Relaxed surfaces of Ta3C2 (R-3m)

Miller indices refer to the conventional cell with roughly a = 3.1 Å, c = 22.2 Å. A slab's termination, or an adsorbate's site, needn't be the most stable one. Unless it was free, the lattice is the bulk crystal's, which may come from another functional.

A (01-15) slab (12 C and 18 Ta atoms), relaxed in r2SCAN:
30
Lattice="3.1342 0 0 1.5671 8.7356 0 0 0 26.9897" pbc="T T F"
C 3.136 4.74 7.534
Ta 1.569 6.186 7.615
C 3.135 1.551 7.678
Ta 1.568 3.154 7.813
Ta 1.568 0.111 7.968
Ta 3.135 4.801 9.833
C 1.568 3.301 9.919
Ta 3.135 1.72 10.044
C 1.567 0.13 10.095
Ta 1.567 7.346 10.235
Ta 1.567 3.383 12.106
C 3.134 1.887 12.245
Ta 1.567 0.293 12.323
C 1.567 7.447 12.427
Ta 3.135 5.948 12.557
Ta 3.134 1.986 14.433
C 1.567 0.486 14.563
C 3.134 6.047 14.745
Ta 1.567 7.64 14.666
Ta 1.568 4.55 14.884
Ta 1.567 0.587 16.754
Ta 3.134 6.214 16.946
C 1.567 7.803 16.895
C 1.566 4.632 17.071
Ta 3.133 3.132 17.156
Ta 1.566 7.823 19.021
Ta 1.566 4.779 19.177
C 3.133 6.382 19.311
Ta 1.565 1.747 19.375
C 3.133 3.194 19.455

A (01-18) slab (12 C and 18 Ta atoms), relaxed in r2SCAN:
30
Lattice="3.1342 0 0 0 10.4037 0 0 0 25.5639" pbc="T T F"
Ta 0 3.638 7.601
C 1.567 5.074 7.589
Ta 0 6.64 8.052
C 1.567 8.226 8.107
Ta 0 9.646 8.479
Ta 1.567 1.632 9.358
C 0 3.175 9.606
Ta 1.567 4.74 9.916
C 0 6.314 10.131
Ta 1.567 7.803 10.372
Ta 0 10.181 11.339
C 1.567 1.274 11.522
Ta 0 2.835 11.778
C 1.567 4.407 12.088
Ta 0 5.908 12.271
Ta 1.567 8.308 13.292
C 0 9.808 13.476
Ta 1.567 0.976 13.786
C 0 2.537 14.042
Ta 1.567 4.034 14.225
Ta 0 6.412 15.192
C 1.567 7.901 15.432
Ta 0 9.475 15.648
C 1.567 0.636 15.958
Ta 0 2.179 16.206
Ta 1.567 4.569 17.085
C 0 5.989 17.456
Ta 1.567 7.575 17.511
Ta 1.567 0.173 17.962
C 0 9.141 17.975

A (0 1 -1 11) slab (14 C and 21 Ta atoms), relaxed in r2SCAN:
35
Lattice="3.1342 0 0 1.5671 12.4458 0 0 0 26.5458" pbc="T T F"
Ta 3.134 3.077 7.618
C 1.567 4.48 7.835
Ta 3.134 5.948 8.541
C 1.567 7.503 8.831
Ta 1.567 0.811 9.126
Ta 3.134 8.836 9.418
C 3.134 2.237 9.529
Ta 1.567 3.747 10.07
C 3.134 5.279 10.535
Ta 1.567 11.066 10.676
Ta 1.567 6.72 11.005
C 1.567 0.075 11.127
Ta 3.134 1.573 11.631
C 1.567 3.086 12.178
Ta 3.134 8.907 12.323
Ta 3.134 4.547 12.588
C 1.567 10.366 12.741
Ta 3.134 11.868 13.273
C 3.134 0.925 13.804
Ta 1.567 6.744 13.958
Ta 1.567 2.384 14.223
C 3.134 8.205 14.368
Ta 1.567 9.718 14.915
C 3.134 11.215 15.419
Ta 3.134 4.571 15.541
Ta 3.134 0.224 15.87
C 1.567 6.011 16.011
Ta 3.134 7.544 16.476
C 1.567 9.054 17.017
Ta 1.567 2.455 17.128
Ta 3.134 10.48 17.42
C 3.134 3.788 17.715
Ta 1.567 5.342 18.005
C 3.134 6.81 18.711
Ta 1.567 8.214 18.928
